Relaxed structures from a DFT study of CH3CH adsorbed on Si-terminated ZrSi2(021) (axes c < a < b)

They can include metastable forms and reference structures, such as a clean host or a free molecule. Learned potentials proposed many of the starting structures, and made any amorphous part.

A slab (C2H4Si36Zr18), relaxed in rev-vdW-DF2 with the first 30 atoms held:
60
Lattice="9.9472 0 0 -3.7619 9.2084 0 0 0 25" pbc="T T F"
Si 2.498 0.55 6
Si 4.559 3.619 6
Si 6.621 6.689 6
Si 7.399 1.712 6.352
Si -0.487 4.781 6.352
Si 1.575 7.851 6.352
Zr 9.669 0.187 7.045
Zr 1.783 3.256 7.045
Zr 3.845 6.326 7.045
Zr 4.782 1.242 7.301
Zr 6.844 4.311 7.301
Zr -1.041 7.381 7.301
Si -0.833 2.787 7.994
Si 1.229 5.856 7.994
Si 3.291 8.926 7.994
Si 2.007 0.879 8.345
Si 4.068 3.949 8.345
Si 6.13 7.018 8.345
Si 5.917 2.707 9.291
Si -1.969 5.777 9.291
Si 0.093 8.846 9.291
Si 8.756 0.8 9.642
Si 0.871 3.869 9.642
Si 2.932 6.939 9.642
Zr 3.141 2.345 10.335
Zr 5.202 5.414 10.335
Zr -2.683 8.484 10.335
Zr 6.14 0.33 10.591
Zr 8.202 3.4 10.591
Zr 0.316 6.469 10.591
Si 0.512 1.881 11.284
Si 2.576 4.961 11.278
Si 4.63 8.017 11.277
Si -0.4 9.177 11.639
Si 5.405 3.061 11.653
Si -2.491 6.121 11.655
Si 7.232 1.83 12.593
Si -0.66 4.895 12.591
Si 1.405 7.964 12.599
Si 2.263 2.965 12.99
Si 4.332 6.005 12.996
Si -3.575 9.065 12.987
Zr 4.572 1.408 13.61
Zr 6.626 4.462 13.639
Zr -1.269 7.509 13.609
Zr 1.675 5.57 13.864
Zr 3.723 8.622 13.859
Zr -0.395 2.49 13.963
Si 1.926 0.945 14.457
Si 3.894 4.086 14.527
Si 5.931 7.131 14.535
Si 7.002 1.957 14.924
Si -0.862 5.054 14.921
Si 1.179 8.119 14.939
C 0.825 1.511 15.805
H 0.15 0.694 16.116
H 1.939 3.193 16.649
C 1.243 2.401 16.962
H 0.371 2.891 17.427
H 1.744 1.812 17.751

A slab (C2H4Si36Zr18), relaxed in rev-vdW-DF2 with the first 30 atoms held:
60
Lattice="9.9472 0 0 -3.7619 9.2084 0 0 0 25" pbc="T T F"
Si 2.498 0.55 6
Si 4.559 3.619 6
Si 6.621 6.689 6
Si 7.399 1.712 6.352
Si -0.487 4.781 6.352
Si 1.575 7.851 6.352
Zr 9.669 0.187 7.045
Zr 1.783 3.256 7.045
Zr 3.845 6.326 7.045
Zr 4.782 1.242 7.301
Zr 6.844 4.311 7.301
Zr -1.041 7.381 7.301
Si -0.833 2.787 7.994
Si 1.229 5.856 7.994
Si 3.291 8.926 7.994
Si 2.007 0.879 8.345
Si 4.068 3.949 8.345
Si 6.13 7.018 8.345
Si 5.917 2.707 9.291
Si -1.969 5.777 9.291
Si 0.093 8.846 9.291
Si 8.756 0.8 9.642
Si 0.871 3.869 9.642
Si 2.932 6.939 9.642
Zr 3.141 2.345 10.335
Zr 5.202 5.414 10.335
Zr -2.683 8.484 10.335
Zr 6.14 0.33 10.591
Zr 8.202 3.4 10.591
Zr 0.316 6.469 10.591
Si 0.514 1.881 11.281
Si 2.576 4.952 11.298
Si 4.635 8.022 11.279
Si 5.406 3.043 11.645
Si -0.406 9.187 11.648
Si -2.488 6.131 11.674
Si 7.254 1.832 12.596
Si -0.666 4.907 12.609
Si 1.409 7.926 12.607
Si 2.276 2.921 12.953
Si 4.299 6.016 13.021
Si -3.576 9.097 13.015
Zr 4.578 1.387 13.607
Zr 6.577 4.456 13.621
Zr -1.268 7.572 13.639
Zr -0.33 2.551 13.889
Zr 3.708 8.646 13.89
Zr 1.618 5.46 13.966
Si 3.924 4.018 14.45
Si 1.859 0.998 14.486
Si 5.905 7.171 14.541
Si 7.065 2.008 14.932
Si 1.175 8.097 14.935
Si -1.125 5.183 15.013
C 0.37 4.241 15.627
H 0.195 3.181 15.963
H 2.013 5.647 16.215
C 1.303 4.882 16.645
H 1.952 4.133 17.119
H 0.764 5.455 17.419

A slab (C2H4Si36Zr18), relaxed in rev-vdW-DF2 with the first 30 atoms held:
60
Lattice="9.9472 0 0 -3.7619 9.2084 0 0 0 25" pbc="T T F"
Si 2.498 0.55 6
Si 4.559 3.619 6
Si 6.621 6.689 6
Si 7.399 1.712 6.352
Si -0.487 4.781 6.352
Si 1.575 7.851 6.352
Zr 9.669 0.187 7.045
Zr 1.783 3.256 7.045
Zr 3.845 6.326 7.045
Zr 4.782 1.242 7.301
Zr 6.844 4.311 7.301
Zr -1.041 7.381 7.301
Si -0.833 2.787 7.994
Si 1.229 5.856 7.994
Si 3.291 8.926 7.994
Si 2.007 0.879 8.345
Si 4.068 3.949 8.345
Si 6.13 7.018 8.345
Si 5.917 2.707 9.291
Si -1.969 5.777 9.291
Si 0.093 8.846 9.291
Si 8.756 0.8 9.642
Si 0.871 3.869 9.642
Si 2.932 6.939 9.642
Zr 3.141 2.345 10.335
Zr 5.202 5.414 10.335
Zr -2.683 8.484 10.335
Zr 6.14 0.33 10.591
Zr 8.202 3.4 10.591
Zr 0.316 6.469 10.591
Si 0.513 1.885 11.275
Si 2.575 4.949 11.28
Si 4.64 8.023 11.28
Si 5.402 3.062 11.651
Si -2.486 6.119 11.653
Si -0.423 9.193 11.677
Si 7.22 1.825 12.601
Si -0.655 4.906 12.602
Si 1.416 7.953 12.598
Si 4.317 6.001 12.95
Si 2.238 2.936 13.008
Si -3.58 9.09 13.004
Zr 4.545 1.436 13.623
Zr 6.616 4.463 13.626
Zr -1.294 7.53 13.642
Zr -0.415 2.501 13.878
Zr 1.693 5.586 13.912
Zr 3.718 8.592 13.89
Si 1.786 1.026 14.536
Si 3.899 4.068 14.483
Si 5.963 7.122 14.469
Si 6.999 1.937 14.942
Si -0.859 5.052 14.938
Si 1.052 8.23 14.974
C 2.381 7.108 15.641
H 3.494 7.357 15.605
C 2.191 6.594 17.077
H 1.174 6.202 17.227
H 2.898 5.776 17.287
H 2.358 7.388 17.826
